Relaxed surfaces of Mo5W4 (I4/mmm)

Miller indices refer to the conventional cell with roughly a = 3.2 Å, c = 28.4 Å. A slab's termination, or an adsorbate's site, needn't be the most stable one. Unless it was free, the lattice is the bulk crystal's, which may come from another functional.

A (110) slab (20 Mo and 16 W atoms), relaxed in r2SCAN:
36
Lattice="4.4656 0 0 -2.2328 14.2229 0 0 0 21.4384" pbc="T T F"
Mo 0 0 7.425
Mo 0 3.165 7.429
Mo 0 6.323 7.44
Mo 2.233 7.9 7.44
Mo 2.233 11.058 7.429
W 2.233 1.576 7.465
W 2.232 4.73 7.471
W 0.001 9.493 7.471
W 0 12.647 7.465
Mo 2.233 0 9.604
W 0 1.578 9.586
Mo 2.233 3.164 9.604
W 0 4.739 9.591
Mo 2.233 6.328 9.598
Mo 0 7.895 9.598
W 2.233 9.484 9.591
Mo 0 11.059 9.604
W 2.233 12.645 9.586
Mo 0 0 11.835
Mo 0 3.164 11.834
W 2.232 4.739 11.847
Mo 0 6.328 11.841
Mo 2.233 7.895 11.841
W 0 9.484 11.847
Mo 2.233 11.059 11.834
W 2.233 1.578 11.852
W 0 12.645 11.852
Mo 2.233 0 14.014
W 0 1.576 13.974
Mo 2.233 3.165 14.009
W -0.001 4.73 13.967
Mo 2.233 6.323 13.998
Mo 0 7.9 13.998
W 2.233 9.493 13.967
Mo 0 11.058 14.009
W 2.233 12.647 13.974

A (110) slab with N added as an adsorbate (40 Mo, 1 N and 32 W atoms), relaxed in r2SCAN with the first 36 atoms held:
73
Lattice="8.9313 0 0 -2.2328 14.2229 0 0 0 21.4384" pbc="T T F"
Mo 0 0 6.175
Mo 4.466 0 6.175
W 2.233 1.576 6.215
W 6.698 1.576 6.215
Mo 0 3.165 6.179
Mo 4.466 3.165 6.179
W 2.232 4.73 6.221
W 6.698 4.73 6.221
Mo 0 6.323 6.19
Mo 4.466 6.323 6.19
Mo 2.233 7.9 6.19
Mo 6.699 7.9 6.19
W 0.001 9.493 6.221
W 4.466 9.493 6.221
Mo 2.233 11.058 6.179
Mo 6.699 11.058 6.179
W 0 12.647 6.215
W 4.466 12.647 6.215
W 0 1.578 8.336
W 4.465 1.578 8.336
W 0 4.739 8.341
W 4.465 4.739 8.341
Mo 2.233 6.328 8.348
Mo 6.698 6.328 8.348
Mo 0 7.895 8.348
Mo 4.466 7.895 8.348
W 2.233 9.484 8.341
W 6.699 9.484 8.341
W 2.233 12.645 8.336
W 6.699 12.645 8.336
Mo 2.233 0 8.354
Mo 6.698 0 8.354
Mo 2.233 3.164 8.354
Mo 6.698 3.164 8.354
Mo 0 11.059 8.354
Mo 4.466 11.059 8.354
Mo 0 0 10.577
Mo 4.466 0 10.596
W 2.225 1.58 10.617
W 6.707 1.577 10.616
Mo 0 3.191 10.562
Mo 4.467 3.164 10.588
W 2.238 4.738 10.597
W 6.696 4.737 10.596
Mo 0 6.333 10.594
Mo 4.466 6.333 10.591
Mo 2.232 7.89 10.591
Mo 6.699 7.889 10.594
W 0.003 9.486 10.596
W 4.461 9.485 10.597
Mo 6.699 11.032 10.562
Mo 2.231 11.059 10.588
W -0.009 12.646 10.616
W 4.473 12.643 10.617
W 4.47 1.558 12.731
W 0.001 4.734 12.705
W 4.472 4.746 12.715
W 2.226 9.477 12.715
W 6.697 9.489 12.705
W 2.229 12.665 12.731
Mo 2.262 0.002 12.821
W 0.001 1.611 12.779
Mo 2.237 3.172 12.759
Mo 6.693 3.169 12.765
Mo 2.237 6.319 12.752
Mo 6.691 6.33 12.758
Mo 0.007 7.893 12.758
Mo 4.461 7.904 12.752
Mo 0.005 11.054 12.765
Mo 4.462 11.051 12.759
W 6.697 12.612 12.779
Mo 4.436 14.221 12.821
N 0 0 13.854

A (110) slab with N added as an adsorbate (40 Mo, 1 N and 32 W atoms), relaxed in r2SCAN with the first 36 atoms held:
73
Lattice="8.9313 0 0 -2.2328 14.2229 0 0 0 21.4384" pbc="T T F"
Mo 0 0 6.175
Mo 4.466 0 6.175
W 2.233 1.576 6.215
W 6.698 1.576 6.215
Mo 0 3.165 6.179
Mo 4.466 3.165 6.179
W 2.232 4.73 6.221
W 6.698 4.73 6.221
Mo 0 6.323 6.19
Mo 4.466 6.323 6.19
Mo 2.233 7.9 6.19
Mo 6.699 7.9 6.19
W 0.001 9.493 6.221
W 4.466 9.493 6.221
Mo 2.233 11.058 6.179
Mo 6.699 11.058 6.179
W 0 12.647 6.215
W 4.466 12.647 6.215
W 0 1.578 8.336
W 4.465 1.578 8.336
W 0 4.739 8.341
W 4.465 4.739 8.341
Mo 2.233 6.328 8.348
Mo 6.698 6.328 8.348
Mo 0 7.895 8.348
Mo 4.466 7.895 8.348
W 2.233 9.484 8.341
W 6.699 9.484 8.341
W 2.233 12.645 8.336
W 6.699 12.645 8.336
Mo 2.233 0 8.354
Mo 6.698 0 8.354
Mo 2.233 3.164 8.354
Mo 6.698 3.164 8.354
Mo 0 11.059 8.354
Mo 4.466 11.059 8.354
W 2.235 1.579 10.601
W 6.693 1.579 10.602
Mo -0.001 3.131 10.558
Mo 4.462 3.168 10.588
W 2.221 4.74 10.616
W 6.708 4.737 10.616
Mo -0.002 6.33 10.574
Mo 4.466 6.332 10.603
Mo 2.226 7.894 10.612
Mo 6.708 7.891 10.61
W 0 9.515 10.562
W 4.467 9.484 10.6
Mo 2.238 11.056 10.589
Mo 6.696 11.054 10.59
W 4.466 12.649 10.6
W -0.001 12.652 10.601
Mo 2.231 14.219 10.586
Mo 6.698 14.214 10.588
W 4.458 1.55 12.715
W 0 1.574 12.707
W 4.463 4.749 12.722
W 2.227 9.498 12.706
W 6.701 9.492 12.711
W 2.24 12.639 12.712
W 6.688 12.654 12.719
Mo 6.696 0.002 12.774
Mo 2.242 3.156 12.767
Mo 6.687 3.155 12.761
W -0.001 4.695 12.777
Mo 2.25 6.33 12.808
Mo 6.676 6.324 12.81
Mo 0.002 7.936 12.808
Mo 4.471 7.884 12.767
Mo 0.001 11.057 12.766
Mo 4.471 11.064 12.784
Mo 0.001 14.21 12.781
N 0.034 6.28 13.851

A (110) slab with O added as an adsorbate (40 Mo, 1 O and 32 W atoms), relaxed in r2SCAN with the first 36 atoms held:
73
Lattice="8.9313 0 0 -2.2328 14.2229 0 0 0 21.4384" pbc="T T F"
Mo 0 0 6.175
Mo 4.466 0 6.175
W 2.233 1.576 6.215
W 6.698 1.576 6.215
Mo 0 3.165 6.179
Mo 4.466 3.165 6.179
W 2.232 4.73 6.221
W 6.698 4.73 6.221
Mo 0 6.323 6.19
Mo 4.466 6.323 6.19
Mo 2.233 7.9 6.19
Mo 6.699 7.9 6.19
W 0.001 9.493 6.221
W 4.466 9.493 6.221
Mo 2.233 11.058 6.179
Mo 6.699 11.058 6.179
W 0 12.647 6.215
W 4.466 12.647 6.215
W 0 1.578 8.336
W 4.465 1.578 8.336
W 0 4.739 8.341
W 4.465 4.739 8.341
Mo 2.233 6.328 8.348
Mo 6.698 6.328 8.348
Mo 0 7.895 8.348
Mo 4.466 7.895 8.348
W 2.233 9.484 8.341
W 6.699 9.484 8.341
W 2.233 12.645 8.336
W 6.699 12.645 8.336
Mo 2.233 0 8.354
Mo 6.698 0 8.354
Mo 2.233 3.164 8.354
Mo 6.698 3.164 8.354
Mo 0 11.059 8.354
Mo 4.466 11.059 8.354
Mo 0.007 0.008 10.577
Mo 4.469 0.003 10.587
W 2.236 1.579 10.602
W 6.702 1.576 10.601
Mo 0.002 3.167 10.588
Mo 4.467 3.17 10.585
W 2.234 4.737 10.596
W 6.701 4.737 10.599
Mo 0.002 6.332 10.597
Mo 4.466 6.333 10.594
Mo 2.235 7.892 10.59
Mo 6.705 7.882 10.575
W -0.006 9.481 10.61
W 4.475 9.486 10.606
Mo 2.229 11.058 10.579
Mo 6.703 11.057 10.596
W 4.474 12.644 10.609
W -0.004 12.65 10.613
W 0.007 1.565 12.717
W 4.472 1.592 12.714
W 0.012 4.722 12.715
W 4.463 4.734 12.708
Mo 4.475 7.893 12.73
W 2.242 9.49 12.718
W 2.248 12.654 12.72
Mo 6.703 0.011 12.764
Mo 2.238 3.159 12.774
Mo 6.702 3.174 12.774
Mo 2.236 6.311 12.764
Mo 6.703 6.33 12.757
Mo -0.018 7.905 12.755
W 6.712 9.483 12.784
Mo 0.11 11.063 12.78
Mo 4.418 11.059 12.783
W 6.707 12.669 12.785
Mo -0.015 14.221 12.778
O 6.236 11.07 13.932

A (110) slab with O added as an adsorbate (40 Mo, 1 O and 32 W atoms), relaxed in r2SCAN with the first 36 atoms held:
73
Lattice="8.9313 0 0 -2.2328 14.2229 0 0 0 21.4384" pbc="T T F"
Mo 0 0 6.175
Mo 4.466 0 6.175
W 2.233 1.576 6.215
W 6.698 1.576 6.215
Mo 0 3.165 6.179
Mo 4.466 3.165 6.179
W 2.232 4.73 6.221
W 6.698 4.73 6.221
Mo 0 6.323 6.19
Mo 4.466 6.323 6.19
Mo 2.233 7.9 6.19
Mo 6.699 7.9 6.19
W 0.001 9.493 6.221
W 4.466 9.493 6.221
Mo 2.233 11.058 6.179
Mo 6.699 11.058 6.179
W 0 12.647 6.215
W 4.466 12.647 6.215
W 0 1.578 8.336
W 4.465 1.578 8.336
W 0 4.739 8.341
W 4.465 4.739 8.341
Mo 2.233 6.328 8.348
Mo 6.698 6.328 8.348
Mo 0 7.895 8.348
Mo 4.466 7.895 8.348
W 2.233 9.484 8.341
W 6.699 9.484 8.341
W 2.233 12.645 8.336
W 6.699 12.645 8.336
Mo 2.233 0 8.354
Mo 6.698 0 8.354
Mo 2.233 3.164 8.354
Mo 6.698 3.164 8.354
Mo 0 11.059 8.354
Mo 4.466 11.059 8.354
W 2.229 1.581 10.602
W 6.695 1.576 10.603
Mo -0.011 3.153 10.574
Mo 4.462 3.162 10.583
W 2.222 4.739 10.609
W 6.702 4.732 10.609
Mo -0.004 6.328 10.602
Mo 4.469 6.332 10.576
Mo 2.228 7.891 10.606
Mo 6.702 7.894 10.607
W -0.007 9.493 10.579
W 4.464 9.487 10.598
Mo 2.232 11.054 10.588
Mo 6.698 11.056 10.59
W -0.003 12.648 10.603
W 4.466 12.647 10.6
Mo 2.231 14.217 10.587
Mo 6.696 14.22 10.589
W -0.007 1.59 12.713
W 4.46 1.555 12.712
W 4.452 4.725 12.718
W 2.225 9.495 12.7
W 6.72 9.49 12.714
W 2.234 12.64 12.713
W 6.688 12.653 12.721
Mo 6.697 0.003 12.776
Mo 2.228 3.152 12.753
Mo 6.708 3.164 12.768
W -0.016 4.73 12.787
Mo 2.292 6.327 12.773
Mo 6.575 6.324 12.751
Mo -0.004 7.911 12.826
Mo 4.454 7.903 12.766
Mo -0.004 11.047 12.768
Mo 4.466 11.06 12.777
Mo -0.007 14.211 12.778
O 0.546 6.248 13.934

A (110) slab with O added as an adsorbate (40 Mo, 1 O and 32 W atoms), relaxed in r2SCAN with the first 36 atoms held:
73
Lattice="8.9313 0 0 -2.2328 14.2229 0 0 0 21.4384" pbc="T T F"
Mo 0 0 6.175
Mo 4.466 0 6.175
W 2.233 1.576 6.215
W 6.698 1.576 6.215
Mo 0 3.165 6.179
Mo 4.466 3.165 6.179
W 2.232 4.73 6.221
W 6.698 4.73 6.221
Mo 0 6.323 6.19
Mo 4.466 6.323 6.19
Mo 2.233 7.9 6.19
Mo 6.699 7.9 6.19
W 0.001 9.493 6.221
W 4.466 9.493 6.221
Mo 2.233 11.058 6.179
Mo 6.699 11.058 6.179
W 0 12.647 6.215
W 4.466 12.647 6.215
W 0 1.578 8.336
W 4.465 1.578 8.336
W 0 4.739 8.341
W 4.465 4.739 8.341
Mo 2.233 6.328 8.348
Mo 6.698 6.328 8.348
Mo 0 7.895 8.348
Mo 4.466 7.895 8.348
W 2.233 9.484 8.341
W 6.699 9.484 8.341
W 2.233 12.645 8.336
W 6.699 12.645 8.336
Mo 2.233 0 8.354
Mo 6.698 0 8.354
Mo 2.233 3.164 8.354
Mo 6.698 3.164 8.354
Mo 0 11.059 8.354
Mo 4.466 11.059 8.354
Mo 0.001 0.017 10.568
Mo 4.467 -0.001 10.588
W 2.236 1.578 10.599
W 6.697 1.577 10.599
Mo 0 3.17 10.586
Mo 4.466 3.168 10.584
W 2.233 4.736 10.595
W 6.698 4.734 10.596
Mo 0.001 6.333 10.594
Mo 4.463 6.33 10.593
Mo 2.232 7.894 10.591
Mo 6.698 7.874 10.566
W -0.01 9.487 10.61
W 4.474 9.486 10.611
Mo 2.233 11.058 10.591
Mo 6.699 11.056 10.584
W -0.008 12.645 10.613
W 4.475 12.644 10.612
W 0.002 1.575 12.713
W 4.47 1.588 12.717
W 0.009 4.72 12.711
W 4.459 4.734 12.709
Mo -0.012 7.901 12.743
Mo 4.48 7.897 12.74
W 2.229 9.505 12.72
W 2.237 12.64 12.722
Mo 2.222 0.004 12.767
Mo 6.708 0.004 12.77
Mo 2.237 3.158 12.771
Mo 6.692 3.171 12.774
Mo 2.229 6.308 12.766
Mo 6.695 6.32 12.755
W 6.698 9.449 12.77
Mo 0.044 11.063 12.801
Mo 4.423 11.058 12.799
W 6.701 12.702 12.772
O 6.7 11.073 13.922

A (110) slab (40 Mo and 32 W atoms), relaxed in HSE06+D4 with the first 36 atoms held:
72
Lattice="8.9313 0 0 -2.2328 14.2229 0 0 0 21.4384" pbc="T T F"
Mo 0 0 6.175
Mo 4.466 0 6.175
W 2.233 1.576 6.215
W 6.698 1.576 6.215
Mo 0 3.165 6.179
Mo 4.466 3.165 6.179
W 2.232 4.73 6.221
W 6.698 4.73 6.221
Mo 0 6.323 6.19
Mo 4.466 6.323 6.19
Mo 2.233 7.9 6.19
Mo 6.699 7.9 6.19
W 0.001 9.493 6.221
W 4.466 9.493 6.221
Mo 2.233 11.058 6.179
Mo 6.699 11.058 6.179
W 0 12.647 6.215
W 4.466 12.647 6.215
W 0 1.578 8.336
W 4.465 1.578 8.336
W 0 4.739 8.341
W 4.465 4.739 8.341
Mo 2.233 6.328 8.348
Mo 6.698 6.328 8.348
Mo 0 7.895 8.348
Mo 4.466 7.895 8.348
W 2.233 9.484 8.341
W 6.699 9.484 8.341
W 2.233 12.645 8.336
W 6.699 12.645 8.336
Mo 2.233 0 8.354
Mo 6.698 0 8.354
Mo 2.233 3.164 8.354
Mo 6.698 3.164 8.354
Mo 0 11.059 8.354
Mo 4.466 11.059 8.354
Mo 0 0 10.556
Mo 4.466 0 10.556
W 2.233 1.578 10.568
W 6.698 1.578 10.568
Mo -0.001 3.167 10.553
Mo 4.465 3.167 10.553
W 2.233 4.738 10.563
W 6.699 4.738 10.563
Mo -0.001 6.336 10.557
Mo 4.465 6.336 10.557
Mo 2.234 7.887 10.557
Mo 6.699 7.887 10.557
W 0 9.484 10.563
W 4.465 9.484 10.563
Mo 2.234 11.056 10.553
Mo 6.699 11.056 10.553
W 0 12.645 10.568
W 4.466 12.645 10.568
W 0 1.574 12.644
W 4.466 1.574 12.644
W 0.002 4.731 12.638
W 4.468 4.731 12.638
W 2.231 9.492 12.638
W 6.696 9.492 12.638
W 2.232 12.649 12.644
W 6.698 12.649 12.644
Mo 2.233 0 12.712
Mo 6.698 0 12.712
Mo 2.231 3.165 12.703
Mo 6.697 3.165 12.703
Mo 2.229 6.325 12.682
Mo 6.695 6.325 12.682
Mo 0.004 7.898 12.682
Mo 4.469 7.898 12.682
Mo 0.001 11.058 12.703
Mo 4.467 11.058 12.703

A (110) slab with N added as an adsorbate (40 Mo, 1 N and 32 W atoms), relaxed in HSE06+D4 with the first 36 atoms held:
73
Lattice="8.9313 0 0 -2.2328 14.2229 0 0 0 21.4384" pbc="T T F"
Mo 0 0 6.175
Mo 4.466 0 6.175
W 2.233 1.576 6.215
W 6.698 1.576 6.215
Mo 0 3.165 6.179
Mo 4.466 3.165 6.179
W 2.232 4.73 6.221
W 6.698 4.73 6.221
Mo 0 6.323 6.19
Mo 4.466 6.323 6.19
Mo 2.233 7.9 6.19
Mo 6.699 7.9 6.19
W 0.001 9.493 6.221
W 4.466 9.493 6.221
Mo 2.233 11.058 6.179
Mo 6.699 11.058 6.179
W 0 12.647 6.215
W 4.466 12.647 6.215
W 0 1.578 8.336
W 4.465 1.578 8.336
W 0 4.739 8.341
W 4.465 4.739 8.341
Mo 2.233 6.328 8.348
Mo 6.698 6.328 8.348
Mo 0 7.895 8.348
Mo 4.466 7.895 8.348
W 2.233 9.484 8.341
W 6.699 9.484 8.341
W 2.233 12.645 8.336
W 6.699 12.645 8.336
Mo 2.233 0 8.354
Mo 6.698 0 8.354
Mo 2.233 3.164 8.354
Mo 6.698 3.164 8.354
Mo 0 11.059 8.354
Mo 4.466 11.059 8.354
Mo 0 0 10.538
Mo -0.001 3.198 10.528
Mo 6.7 11.025 10.528
Mo 4.466 0 10.558
W 2.223 1.58 10.584
W 6.709 1.577 10.584
Mo 4.467 3.167 10.554
W 2.237 4.738 10.565
W 6.696 4.735 10.565
Mo 0 6.342 10.56
Mo 4.466 6.34 10.557
Mo 2.233 7.883 10.557
Mo 6.699 7.881 10.56
W 0.003 9.488 10.565
W 4.461 9.485 10.565
Mo 2.231 11.056 10.554
W -0.011 12.646 10.584
W 4.476 12.643 10.584
W 0.005 4.729 12.633
W 4.471 4.741 12.643
W 2.227 9.482 12.643
W 6.693 9.494 12.633
W 4.471 1.549 12.657
W 0 1.609 12.709
Mo 2.237 3.165 12.69
Mo 6.692 3.164 12.7
Mo 2.237 6.32 12.678
Mo 6.685 6.336 12.68
Mo 0.014 7.887 12.68
Mo 4.461 7.903 12.678
Mo 0.006 11.059 12.7
Mo 4.461 11.058 12.69
W 6.698 12.614 12.709
W 2.228 12.674 12.657
Mo 2.255 0.002 12.752
Mo 4.443 14.221 12.752
N 0 0 13.766

A (110) slab with O added as an adsorbate (40 Mo, 1 O and 32 W atoms), relaxed in HSE06+D4 with the first 36 atoms held:
73
Lattice="8.9313 0 0 -2.2328 14.2229 0 0 0 21.4384" pbc="T T F"
Mo 0 0 6.175
Mo 4.466 0 6.175
W 2.233 1.576 6.215
W 6.698 1.576 6.215
Mo 0 3.165 6.179
Mo 4.466 3.165 6.179
W 2.232 4.73 6.221
W 6.698 4.73 6.221
Mo 0 6.323 6.19
Mo 4.466 6.323 6.19
Mo 2.233 7.9 6.19
Mo 6.699 7.9 6.19
W 0.001 9.493 6.221
W 4.466 9.493 6.221
Mo 2.233 11.058 6.179
Mo 6.699 11.058 6.179
W 0 12.647 6.215
W 4.466 12.647 6.215
W 0 1.578 8.336
W 4.465 1.578 8.336
W 0 4.739 8.341
W 4.465 4.739 8.341
Mo 2.233 6.328 8.348
Mo 6.698 6.328 8.348
Mo 0 7.895 8.348
Mo 4.466 7.895 8.348
W 2.233 9.484 8.341
W 6.699 9.484 8.341
W 2.233 12.645 8.336
W 6.699 12.645 8.336
Mo 2.233 0 8.354
Mo 6.698 0 8.354
Mo 2.233 3.164 8.354
Mo 6.698 3.164 8.354
Mo 0 11.059 8.354
Mo 4.466 11.059 8.354
Mo 0.005 0.011 10.542
Mo 6.704 7.871 10.538
Mo 2.234 11.056 10.538
Mo 4.467 0.005 10.552
W 2.232 1.578 10.568
W 6.7 1.576 10.57
Mo 0.001 3.17 10.553
Mo 4.464 3.173 10.551
W 2.232 4.735 10.562
W 6.7 4.735 10.565
Mo 0 6.34 10.561
Mo 4.465 6.339 10.559
Mo 2.234 7.884 10.553
W -0.007 9.484 10.582
W 4.476 9.487 10.569
Mo 6.698 11.054 10.553
W -0.006 12.648 10.586
W 4.474 12.645 10.574
W 0.007 1.571 12.648
W 4.471 1.593 12.641
W 0.016 4.718 12.639
W 4.459 4.74 12.633
W 2.238 9.497 12.643
W 2.244 12.647 12.649
Mo 2.211 0.011 12.708
Mo 6.703 0.012 12.697
Mo 2.234 3.157 12.704
Mo 6.696 3.178 12.704
Mo 2.236 6.316 12.692
Mo 6.697 6.33 12.686
Mo -0.022 7.889 12.677
Mo 4.48 7.89 12.655
W 6.695 9.469 12.711
Mo 0.132 11.064 12.745
Mo 4.431 11.059 12.712
W 6.692 12.687 12.711
O 6.274 11.07 13.835

A (110) slab with O added as an adsorbate (40 Mo, 1 O and 32 W atoms), relaxed in HSE06+D4 with the first 36 atoms held:
73
Lattice="8.9313 0 0 -2.2328 14.2229 0 0 0 21.4384" pbc="T T F"
Mo 0 0 6.175
Mo 4.466 0 6.175
W 2.233 1.576 6.215
W 6.698 1.576 6.215
Mo 0 3.165 6.179
Mo 4.466 3.165 6.179
W 2.232 4.73 6.221
W 6.698 4.73 6.221
Mo 0 6.323 6.19
Mo 4.466 6.323 6.19
Mo 2.233 7.9 6.19
Mo 6.699 7.9 6.19
W 0.001 9.493 6.221
W 4.466 9.493 6.221
Mo 2.233 11.058 6.179
Mo 6.699 11.058 6.179
W 0 12.647 6.215
W 4.466 12.647 6.215
W 0 1.578 8.336
W 4.465 1.578 8.336
W 0 4.739 8.341
W 4.465 4.739 8.341
Mo 2.233 6.328 8.348
Mo 6.698 6.328 8.348
Mo 0 7.895 8.348
Mo 4.466 7.895 8.348
W 2.233 9.484 8.341
W 6.699 9.484 8.341
W 2.233 12.645 8.336
W 6.699 12.645 8.336
Mo 2.233 0 8.354
Mo 6.698 0 8.354
Mo 2.233 3.164 8.354
Mo 6.698 3.164 8.354
Mo 0 11.059 8.354
Mo 4.466 11.059 8.354
Mo -0.009 3.152 10.538
Mo 4.464 3.163 10.549
Mo 4.468 6.338 10.541
W -0.005 9.499 10.543
W 2.229 1.581 10.57
W 6.698 1.577 10.569
W 2.223 4.739 10.571
W 6.704 4.732 10.573
Mo -0.004 6.336 10.56
Mo 2.226 7.886 10.566
Mo 6.703 7.887 10.57
W 4.463 9.489 10.564
Mo 2.232 11.053 10.554
Mo 6.699 11.052 10.557
W 4.467 12.648 10.568
W -0.002 12.651 10.57
Mo 2.233 14.217 10.554
Mo 6.696 14.219 10.555
W -0.005 1.589 12.644
W 4.463 1.556 12.637
W 4.457 4.735 12.641
W 2.222 9.492 12.625
W 6.724 9.486 12.639
W 2.235 12.635 12.64
W 6.686 12.653 12.647
Mo 6.7 0.006 12.709
Mo 2.232 3.152 12.686
Mo 6.711 3.171 12.698
W -0.004 4.725 12.713
Mo 2.274 6.335 12.697
Mo 6.577 6.326 12.681
Mo 4.456 7.891 12.685
Mo -0.001 11.046 12.703
Mo 4.464 11.054 12.71
Mo -0.005 14.206 12.71
Mo 0.008 7.908 12.755
O 0.529 6.256 13.843
